Relaxed structures from a DFT study of (2,4-dimethylpentadienyl)(ethylcyclopentadienyl)ruthenium adsorbed on Co(0001), with a full layer of H in fcc hollows

They can include metastable forms and reference structures, such as a clean host or a free molecule. Learned potentials proposed many of the starting structures, and made any amorphous part.

A slab (C14Co64H36Ru, net moment 115.7 μB), relaxed in r2SCAN+rVV10 with the first 32 atoms held:
115
Lattice="9.8533 0 0 -4.9267 8.5332 0 0 0 31" pbc="T T F"
Co 0 1.422 5
Co 2.463 1.422 5
Co 4.927 1.422 5
Co 7.39 1.422 5
Co -1.232 3.555 5
Co 1.232 3.555 5
Co 3.695 3.555 5
Co 6.158 3.555 5
Co -2.463 5.689 5
Co 0 5.689 5
Co 2.463 5.689 5
Co 4.927 5.689 5
Co -3.695 7.822 5
Co -1.232 7.822 5
Co 1.232 7.822 5
Co 3.695 7.822 5
Co 1.232 0.711 7.001
Co 3.695 0.711 7.001
Co 6.158 0.711 7.001
Co 8.622 0.711 7.001
Co 0 2.844 7.001
Co 2.463 2.844 7.001
Co 4.927 2.844 7.001
Co 7.39 2.844 7.001
Co -1.232 4.978 7.001
Co 1.232 4.978 7.001
Co 3.695 4.978 7.001
Co 6.158 4.978 7.001
Co -2.463 7.111 7.001
Co 0 7.111 7.001
Co 2.463 7.111 7.001
Co 4.927 7.111 7.001
Co -0.026 1.436 9.051
Co 2.44 1.436 9.052
Co 4.902 1.437 9.056
Co 7.364 1.436 9.055
Co -1.258 3.569 9.051
Co 1.206 3.57 9.052
Co 3.671 3.571 9.054
Co 6.133 3.57 9.054
Co -2.489 5.703 9.052
Co -0.025 5.704 9.053
Co 2.438 5.703 9.055
Co 4.9 5.703 9.055
Co -3.721 7.835 9.052
Co -1.257 7.836 9.053
Co 1.207 7.837 9.056
Co 3.669 7.836 9.054
Co 1.212 0.721 11.022
Co 3.672 0.723 11.04
Co 6.133 0.725 11.044
Co 8.591 0.729 11.035
Co -0.035 2.864 11.036
Co 2.443 2.858 11.024
Co 4.904 2.859 11.042
Co 7.366 2.85 11.032
Co -1.249 4.992 11.025
Co 1.202 4.99 11.037
Co 3.672 4.993 11.039
Co 6.125 4.997 11.034
Co -2.493 7.124 11.037
Co -0.023 7.127 11.032
Co 2.441 7.125 11.043
Co 4.902 7.119 11.036
H 9.826 0.009 11.934
H 1.201 2.149 11.922
H 2.439 4.283 11.948
H 7.366 4.284 11.93
H -1.257 6.411 11.948
H 2.448 0.009 11.961
H 4.904 0.011 11.97
H 7.369 0.01 11.971
H 3.678 2.14 11.96
H 6.138 2.148 11.972
H 8.603 2.143 11.973
H -0.02 4.276 11.972
H 4.904 4.276 11.972
H 1.212 6.41 11.96
H 3.672 6.413 11.973
H 6.138 6.414 11.973
H 1.103 1.044 13.901
H 2.095 2.575 13.932
H -1.987 3.741 13.949
H -0.07 5.764 14.019
H 9.363 0.35 14.401
H 2.111 4.287 14.512
H -2.321 6.818 14.468
H -1.022 8.011 14.54
C 0.382 0.929 14.7
C 1.909 3.246 14.76
C -1.715 3.737 14.993
C -0.393 5.985 15.04
C -1.425 7.116 15.02
H 0.498 6.306 15.588
C -0.942 4.741 15.661
H 7.144 1.885 15.776
Ru 0.069 2.764 15.793
C 7.745 2.762 15.969
H -1.733 7.386 16.032
C 0.799 0.75 16.052
C 2.207 2.873 16.104
H 4.042 8.082 16.611
C 1.736 1.643 16.656
H 2.666 4.868 16.741
H 5.596 7.281 16.804
H 3.985 3.723 16.945
C 5.077 8.239 16.919
C 2.899 3.841 17.026
C -0.872 4.384 17.039
C -1.586 3.167 17.232
H 1.917 1.497 17.719
H -0.345 4.94 17.801
H -4.763 8.511 17.976
H 2.616 3.694 18.07
H 8.145 2.644 18.168

A slab (C14Co64H36Ru, net moment 115.7 μB), relaxed in r2SCAN+rVV10 with the first 32 atoms held:
115
Lattice="9.8533 0 0 -4.9267 8.5332 0 0 0 31" pbc="T T F"
Co 0 1.422 5
Co 2.463 1.422 5
Co 4.927 1.422 5
Co 7.39 1.422 5
Co -1.232 3.555 5
Co 1.232 3.555 5
Co 3.695 3.555 5
Co 6.158 3.555 5
Co -2.463 5.689 5
Co 0 5.689 5
Co 2.463 5.689 5
Co 4.927 5.689 5
Co -3.695 7.822 5
Co -1.232 7.822 5
Co 1.232 7.822 5
Co 3.695 7.822 5
Co 1.232 0.711 7.001
Co 3.695 0.711 7.001
Co 6.158 0.711 7.001
Co 8.622 0.711 7.001
Co 0 2.844 7.001
Co 2.463 2.844 7.001
Co 4.927 2.844 7.001
Co 7.39 2.844 7.001
Co -1.232 4.978 7.001
Co 1.232 4.978 7.001
Co 3.695 4.978 7.001
Co 6.158 4.978 7.001
Co -2.463 7.111 7.001
Co 0 7.111 7.001
Co 2.463 7.111 7.001
Co 4.927 7.111 7.001
Co -0.024 1.437 9.052
Co 2.439 1.437 9.056
Co 4.901 1.438 9.056
Co 7.365 1.437 9.052
Co -1.257 3.57 9.051
Co 1.208 3.57 9.053
Co 3.671 3.571 9.056
Co 6.133 3.57 9.054
Co -2.488 5.704 9.052
Co -0.024 5.704 9.052
Co 2.44 5.704 9.053
Co 4.901 5.704 9.055
Co -3.721 7.837 9.054
Co -1.257 7.838 9.055
Co 1.207 7.837 9.053
Co 3.671 7.836 9.053
Co 1.211 0.723 11.038
Co 3.669 0.727 11.042
Co 6.135 0.728 11.035
Co 8.6 0.725 11.028
Co -0.023 2.862 11.032
Co 2.442 2.857 11.038
Co 4.904 2.858 11.046
Co 7.363 2.854 11.033
Co -1.251 4.992 11.031
Co 1.206 4.99 11.028
Co 3.673 4.996 11.043
Co 6.131 4.991 11.027
Co -2.485 7.129 11.036
Co -0.028 7.126 11.031
Co 2.446 7.125 11.035
Co 4.898 7.125 11.041
H 8.598 2.148 11.947
H 7.374 4.274 11.941
H 1.212 6.422 11.944
H 2.444 0.011 11.974
H 4.905 0.01 11.956
H 7.374 0.011 11.952
H 9.833 0.012 11.96
H 1.211 2.147 11.957
H 3.676 2.146 11.973
H 6.141 2.149 11.973
H -0.025 4.277 11.963
H 2.444 4.279 11.958
H 4.905 4.279 11.968
H -1.253 6.407 11.961
H 3.673 6.412 11.979
H 6.137 6.418 11.95
H 1.143 5.18 13.86
H -0.106 1.764 14.006
H -2.608 5.437 13.969
H 7.877 3.184 14.216
H -0.584 7.283 14.249
H 1.669 8.414 14.27
H 5.296 1.035 14.582
H 9.049 0.438 14.945
C 1.193 5.262 14.936
H 5.744 5.256 14.886
C 5.812 0.158 14.98
C -0.239 1.374 15.016
C -3.036 5.463 14.972
C -0.086 7.526 15.193
C -1.86 3.272 15.295
H 0.743 1.13 15.426
H -2.932 6.475 15.368
H 2.422 3.481 15.521
C 0.61 6.311 15.715
C 1.874 4.365 15.813
H 6.297 0.444 15.917
C -0.957 2.35 15.908
C -2.388 4.461 15.887
H -0.871 7.829 15.894
Ru -0.269 4.356 16.32
C 1.716 4.858 17.147
C 0.941 6.046 17.084
C -0.628 2.45 17.292
C -2.177 4.766 17.265
H -2.406 5.792 17.544
H 0.233 1.863 17.603
H 0.636 6.645 17.93
H 7.462 4.054 18.049
H 2.103 4.402 18.045
H -1.389 2.528 18.055

A slab (C14Co64H36Ru, net moment 115.7 μB), relaxed in r2SCAN+rVV10 with the first 32 atoms held:
115
Lattice="9.8533 0 0 -4.9267 8.5332 0 0 0 31" pbc="T T F"
Co 0 1.422 5
Co 2.463 1.422 5
Co 4.927 1.422 5
Co 7.39 1.422 5
Co -1.232 3.555 5
Co 1.232 3.555 5
Co 3.695 3.555 5
Co 6.158 3.555 5
Co -2.463 5.689 5
Co 0 5.689 5
Co 2.463 5.689 5
Co 4.927 5.689 5
Co -3.695 7.822 5
Co -1.232 7.822 5
Co 1.232 7.822 5
Co 3.695 7.822 5
Co 1.232 0.711 7.001
Co 3.695 0.711 7.001
Co 6.158 0.711 7.001
Co 8.622 0.711 7.001
Co 0 2.844 7.001
Co 2.463 2.844 7.001
Co 4.927 2.844 7.001
Co 7.39 2.844 7.001
Co -1.232 4.978 7.001
Co 1.232 4.978 7.001
Co 3.695 4.978 7.001
Co 6.158 4.978 7.001
Co -2.463 7.111 7.001
Co 0 7.111 7.001
Co 2.463 7.111 7.001
Co 4.927 7.111 7.001
Co -0.027 1.439 9.055
Co 2.436 1.438 9.051
Co 4.9 1.439 9.051
Co 7.364 1.438 9.053
Co -1.258 3.57 9.056
Co 1.204 3.57 9.055
Co 3.668 3.571 9.053
Co 6.132 3.571 9.056
Co -2.49 5.702 9.055
Co -0.027 5.703 9.053
Co 2.437 5.702 9.054
Co 4.9 5.704 9.055
Co -3.722 7.837 9.052
Co -1.259 7.837 9.05
Co 1.205 7.837 9.05
Co 3.669 7.838 9.053
Co 1.198 0.729 11.033
Co 3.676 0.725 11.022
Co 6.124 0.73 11.029
Co 8.602 0.729 11.032
Co -0.026 2.857 11.04
Co 2.432 2.862 11.038
Co 4.905 2.861 11.033
Co 7.364 2.859 11.046
Co -1.261 4.995 11.043
Co 1.208 4.988 11.03
Co 3.668 4.994 11.044
Co 6.133 4.989 11.038
Co -2.487 7.116 11.026
Co -0.036 7.132 11.035
Co 2.443 7.122 11.024
Co 4.896 7.128 11.042
H 2.437 0.007 11.924
H 7.367 0.017 11.925
H 3.67 2.15 11.943
H 1.203 6.418 11.929
H 4.905 0.013 11.967
H 9.831 0.011 11.973
H 1.214 2.145 11.972
H 6.137 2.145 11.967
H 8.596 2.146 11.97
H -0.025 4.282 11.957
H 2.444 4.278 11.97
H 4.903 4.28 11.966
H 7.368 4.279 11.974
H -1.255 6.412 11.973
H 3.674 6.412 11.972
H 6.132 6.413 11.955
H 3.174 0.984 13.834
H 1.797 7.384 13.937
H 0.971 5.777 14.058
H -2.853 7.091 14.13
H 6.521 0.621 14.231
H 3.665 3.269 14.425
H 5.242 2.505 14.614
H -0.561 4.967 14.576
C 1.478 8.149 14.632
C 3.039 0.465 14.77
C 0.219 5.683 14.829
C -2.475 7.715 14.927
C 4.471 3.076 15.138
H 4.894 4.043 15.42
Ru -0.379 7.613 15.629
C 1.707 8.023 16.033
C 3.424 0.96 16.058
C 0.55 5.758 16.214
C -2.46 7.392 16.317
H 6.892 1.594 16.35
C 3.956 2.327 16.362
C 1.328 6.838 16.736
C 7.158 0.651 16.831
H 3.153 2.916 16.823
H -1.012 4.424 16.829
H -2.845 6.485 16.761
H 8.251 0.609 16.873
C -1.854 8.483 17.012
H 4.741 2.251 17.121
C -0.048 4.782 17.192
H 0.601 3.906 17.294
H 1.44 6.867 17.817
H 6.776 0.658 17.855
H 3.208 0.024 18.082
H -0.188 5.221 18.182

A slab (C14Co64H36Ru, net moment 115.7 μB), relaxed in r2SCAN+rVV10 with the first 32 atoms held:
115
Lattice="9.8533 0 0 -4.9267 8.5332 0 0 0 31" pbc="T T F"
Co 0 1.422 5
Co 2.463 1.422 5
Co 4.927 1.422 5
Co 7.39 1.422 5
Co -1.232 3.555 5
Co 1.232 3.555 5
Co 3.695 3.555 5
Co 6.158 3.555 5
Co -2.463 5.689 5
Co 0 5.689 5
Co 2.463 5.689 5
Co 4.927 5.689 5
Co -3.695 7.822 5
Co -1.232 7.822 5
Co 1.232 7.822 5
Co 3.695 7.822 5
Co 1.232 0.711 7.001
Co 3.695 0.711 7.001
Co 6.158 0.711 7.001
Co 8.622 0.711 7.001
Co 0 2.844 7.001
Co 2.463 2.844 7.001
Co 4.927 2.844 7.001
Co 7.39 2.844 7.001
Co -1.232 4.978 7.001
Co 1.232 4.978 7.001
Co 3.695 4.978 7.001
Co 6.158 4.978 7.001
Co -2.463 7.111 7.001
Co 0 7.111 7.001
Co 2.463 7.111 7.001
Co 4.927 7.111 7.001
Co -0.025 1.436 9.051
Co 2.439 1.435 9.052
Co 4.902 1.436 9.056
Co 7.364 1.435 9.054
Co -1.258 3.569 9.052
Co 1.208 3.569 9.052
Co 3.671 3.57 9.054
Co 6.132 3.569 9.055
Co -2.488 5.701 9.052
Co -0.025 5.703 9.053
Co 2.439 5.703 9.054
Co 4.902 5.703 9.054
Co -3.721 7.834 9.052
Co -1.256 7.836 9.054
Co 1.207 7.836 9.055
Co 3.67 7.835 9.055
Co 1.204 0.716 11.033
Co 3.674 0.723 11.039
Co 6.133 0.722 11.044
Co 8.6 0.718 11.035
Co -0.023 2.865 11.023
Co 2.445 2.857 11.027
Co 4.902 2.859 11.042
Co 7.361 2.861 11.032
Co -1.253 4.986 11.041
Co 1.203 4.987 11.033
Co 3.675 4.992 11.04
Co 6.133 4.984 11.033
Co -2.485 7.126 11.024
Co -0.026 7.128 11.036
Co 2.443 7.125 11.034
Co 4.896 7.129 11.04
H 1.216 2.14 11.934
H 8.596 2.145 11.934
H 1.208 6.414 11.946
H 6.132 6.413 11.937
H 2.441 0.01 11.957
H 4.906 0.008 11.975
H 7.369 0.013 11.967
H 9.836 0.013 11.979
H 3.674 2.143 11.963
H 6.138 2.143 11.967
H -0.021 4.278 11.975
H 2.445 4.275 11.952
H 4.905 4.278 11.973
H 7.373 4.277 11.966
H -1.252 6.408 11.953
H 3.674 6.408 11.973
H 0.148 2.382 13.839
H 1.771 5.34 13.999
H -2.649 5.899 13.959
H 2.174 0.969 14.252
H 7.365 2.701 14.269
H -0.369 6.304 14.272
H 2.535 2.677 14.474
C -0.348 2.318 14.796
C 2.559 1.701 14.966
C 8.11 2.482 15.021
C 2.033 5.566 15.034
C -2.898 6.097 15.002
H 2.561 6.527 15.044
H -3.284 7.121 15.069
H 3.602 1.45 15.168
H 6.146 5.427 15.298
C -0.406 6.063 15.332
H 2.732 4.808 15.393
C 0.822 5.635 15.922
C -1.707 5.924 15.905
C 0.294 2.053 16.042
C 1.737 1.699 16.248
Ru -0.65 4.062 16.188
C 7.876 2.325 16.415
H 1.782 0.701 16.702
H 6.919 2.401 16.909
H 2.181 2.375 16.985
C -0.727 2.064 17.056
C 0.876 5.147 17.264
C -1.875 5.487 17.254
H 1.797 4.626 17.519
H -2.889 5.195 17.517
H -0.581 1.855 18.105
H 0.466 5.706 18.092
H -1.343 5.954 18.071

The free adsorbate (C14H20Ru), relaxed in r2SCAN+rVV10:
35
C14H20Ru
Ru -0.086 -0.529 -0.095
C -1.88 0.399 -0.908
C -1.112 1.43 -0.279
C -0.574 2.657 -0.941
C -1.579 3.81 -0.895
C -1.027 1.121 1.11
C -1.729 -0.095 1.349
C -2.256 -0.547 0.104
H -2.153 0.367 -1.951
H 0.355 2.958 -0.448
H -0.319 2.425 -1.978
H -1.827 4.068 0.136
H -2.507 3.535 -1.4
H -1.177 4.7 -1.382
H -0.501 1.708 1.849
H -1.844 -0.585 2.304
H -2.852 -1.434 -0.049
C 1.747 -0.031 -1.126
C 2.045 -0.426 0.214
C 2.729 0.527 1.158
C 1.577 -1.667 0.742
C 0.639 -2.543 0.118
C -0.017 -3.597 0.969
C 0.224 -2.335 -1.233
H 1.943 1.017 -1.344
H 1.944 -0.682 -1.965
H 2.495 1.559 0.891
H 3.816 0.414 1.086
H 2.438 0.36 2.196
H 1.759 -1.836 1.8
H -0.016 -3.331 2.027
H 0.506 -4.552 0.856
H -1.048 -3.754 0.65
H 0.943 -2.212 -2.031
H -0.654 -2.902 -1.533

A slab (C14Co64H36Ru, net moment 98.6 μB), relaxed in rev-vdW-DF2 with the first 32 atoms held:
115
Lattice="9.8918 0 0 -4.9459 8.5665 0 0 0 31.1209" pbc="T T F"
Co 0 1.428 5.019
Co 2.473 1.428 5.019
Co 4.946 1.428 5.019
Co 7.419 1.428 5.019
Co -1.237 3.569 5.019
Co 1.237 3.569 5.019
Co 3.709 3.569 5.019
Co 6.182 3.569 5.019
Co -2.473 5.711 5.019
Co 0 5.711 5.019
Co 2.473 5.711 5.019
Co 4.946 5.711 5.019
Co -3.709 7.853 5.019
Co -1.237 7.853 5.019
Co 1.237 7.853 5.019
Co 3.709 7.853 5.019
Co 1.237 0.714 7.028
Co 3.709 0.714 7.028
Co 6.182 0.714 7.028
Co 8.656 0.714 7.028
Co 0 2.855 7.028
Co 2.473 2.855 7.028
Co 4.946 2.855 7.028
Co 7.419 2.855 7.028
Co -1.237 4.997 7.028
Co 1.237 4.997 7.028
Co 3.709 4.997 7.028
Co 6.182 4.997 7.028
Co -2.473 7.139 7.028
Co 0 7.139 7.028
Co 2.473 7.139 7.028
Co 4.946 7.139 7.028
Co -0.002 1.428 9.047
Co 2.473 1.428 9.047
Co 4.945 1.429 9.05
Co 7.417 1.428 9.048
Co -1.239 3.57 9.045
Co 1.235 3.57 9.047
Co 3.709 3.571 9.048
Co 6.181 3.57 9.048
Co -2.475 5.712 9.046
Co -0.001 5.712 9.046
Co 2.472 5.712 9.049
Co 4.944 5.712 9.047
Co -3.711 7.852 9.047
Co -1.238 7.854 9.048
Co 1.236 7.854 9.049
Co 3.708 7.853 9.049
Co 1.236 0.714 11.025
Co 3.708 0.715 11.031
Co 6.181 0.715 11.035
Co 8.651 0.717 11.029
Co -0.005 2.859 11.027
Co 2.472 2.857 11.024
Co 4.945 2.857 11.033
Co 7.417 2.853 11.027
Co -1.236 4.999 11.022
Co 1.233 4.998 11.028
Co 3.708 4.999 11.031
Co 6.176 5.001 11.028
Co -2.476 7.14 11.03
Co -0.002 7.14 11.028
Co 2.472 7.141 11.033
Co 4.944 7.138 11.031
H 9.884 0.002 11.942
H 1.225 2.149 11.933
H 2.466 4.29 11.944
H 7.412 4.289 11.934
H -1.243 6.425 11.948
H 2.47 0.001 11.952
H 4.939 0.002 11.956
H 7.415 0.003 11.959
H 3.706 2.143 11.952
H 6.179 2.147 11.958
H 8.652 2.144 11.956
H -0.004 4.286 11.954
H 4.939 4.286 11.958
H 1.233 6.427 11.95
H 3.704 6.428 11.958
H 6.178 6.43 11.958
H 1.21 1.081 13.944
H -1.76 3.929 13.916
H 2.234 2.59 13.963
H 0.211 5.905 14.104
H 9.485 0.417 14.451
H 2.28 4.321 14.524
H -2.035 7.012 14.513
H -0.696 8.172 14.663
C 0.482 0.986 14.751
C 2.058 3.28 14.79
C -1.527 3.892 14.977
C -0.142 6.107 15.129
C -1.145 7.27 15.108
H 7.278 2.046 15.677
C -0.744 4.859 15.7
H 0.748 6.392 15.717
Ru 0.199 2.847 15.824
C 7.901 2.906 15.916
C 0.895 0.813 16.111
C 2.348 2.917 16.144
H -1.482 7.523 16.125
C 1.849 1.699 16.71
H 4.139 8.18 16.669
H 2.864 4.921 16.753
H -4.187 7.376 16.883
H 4.16 3.733 16.97
C -4.712 8.342 16.985
C 3.069 3.883 17.053
C -0.744 4.467 17.078
C -1.508 3.268 17.214
H 2.03 1.557 17.781
H -0.23 4.994 17.88
H 0.239 0.059 18.048
H 8.205 2.724 18.138
H 2.784 3.758 18.108

A slab (C14Co64H36Ru, net moment 100.5 μB), relaxed in vdW-DF2 with the first 32 atoms held:
115
Lattice="10.2031 0 0 -5.1016 8.8362 0 0 0 32.1005" pbc="T T F"
Co 0 1.472 5.178
Co 2.55 1.472 5.178
Co 5.102 1.472 5.178
Co 7.652 1.472 5.178
Co -1.276 3.681 5.178
Co 1.276 3.681 5.178
Co 3.826 3.681 5.178
Co 6.377 3.681 5.178
Co -2.55 5.891 5.178
Co 0 5.891 5.178
Co 2.55 5.891 5.178
Co 5.102 5.891 5.178
Co -3.826 8.1 5.178
Co -1.276 8.1 5.178
Co 1.276 8.1 5.178
Co 3.826 8.1 5.178
Co 1.276 0.736 7.25
Co 3.826 0.736 7.25
Co 6.377 0.736 7.25
Co 8.928 0.736 7.25
Co 0 2.945 7.25
Co 2.55 2.945 7.25
Co 5.102 2.945 7.25
Co 7.652 2.945 7.25
Co -1.276 5.155 7.25
Co 1.276 5.155 7.25
Co 3.826 5.155 7.25
Co 6.377 5.155 7.25
Co -2.55 7.363 7.25
Co 0 7.363 7.25
Co 2.55 7.363 7.25
Co 5.102 7.363 7.25
Co -0.004 1.473 9.329
Co 2.55 1.473 9.329
Co 5.1 1.474 9.335
Co 7.648 1.473 9.332
Co -1.279 3.682 9.329
Co 1.273 3.684 9.33
Co 3.825 3.684 9.333
Co 6.373 3.683 9.332
Co -2.555 5.891 9.332
Co -0.002 5.892 9.332
Co 2.549 5.892 9.335
Co 5.098 5.891 9.334
Co -3.83 8.098 9.33
Co -1.278 8.1 9.333
Co 1.273 8.101 9.336
Co 3.823 8.099 9.334
Co 1.271 0.737 11.365
Co 3.824 0.737 11.379
Co 6.373 0.738 11.387
Co 8.921 0.736 11.377
Co -0.003 2.946 11.371
Co 2.546 2.948 11.37
Co 5.099 2.947 11.382
Co 7.646 2.947 11.374
Co -1.28 5.156 11.372
Co 1.272 5.155 11.38
Co 3.822 5.156 11.385
Co 6.371 5.157 11.383
Co -2.556 7.363 11.377
Co -0.004 7.366 11.381
Co 2.546 7.365 11.386
Co 5.097 7.362 11.38
H 2.542 0.004 12.263
H 5.091 0.003 12.28
H 7.646 0.005 12.281
H 10.195 0.005 12.259
H 1.265 2.21 12.257
H 3.817 2.212 12.265
H 6.372 2.214 12.278
H 8.921 2.21 12.258
H -0.01 4.42 12.265
H 2.54 4.419 12.274
H 5.093 4.422 12.279
H 7.647 4.422 12.269
H -1.284 6.628 12.267
H 1.266 6.628 12.277
H 3.819 6.631 12.28
H 6.369 6.632 12.277
H -1.633 3.197 14.341
H 1.514 0.339 14.474
H 2.495 1.925 14.466
H 0.258 5.263 14.564
H -2.028 6.311 14.934
H 2.523 3.655 14.988
H 5.066 8.398 14.988
H -0.725 7.495 15.093
C 0.805 0.19 15.274
C 2.326 2.623 15.271
C -1.427 3.173 15.398
C -1.159 6.593 15.535
C -0.116 5.447 15.575
H 7.726 1.306 16.08
C -0.694 4.169 16.138
H 0.744 5.758 16.18
Ru 0.381 2.147 16.288
C 8.316 2.176 16.329
H -1.51 6.84 16.541
C 1.22 0.105 16.641
C 2.587 2.284 16.636
C 2.123 1.058 17.223
H 3.035 4.317 17.23
H 4.68 7.667 17.244
H 4.354 3.179 17.489
C 3.266 3.298 17.548
C -0.725 3.784 17.521
H -3.929 6.96 17.494
C -1.459 2.561 17.64
C -4.501 7.894 17.556
H 2.307 0.946 18.288
H -0.264 4.33 18.331
H 8.551 2.023 18.555
H 2.966 3.182 18.592
H -4.519 8.214 18.6
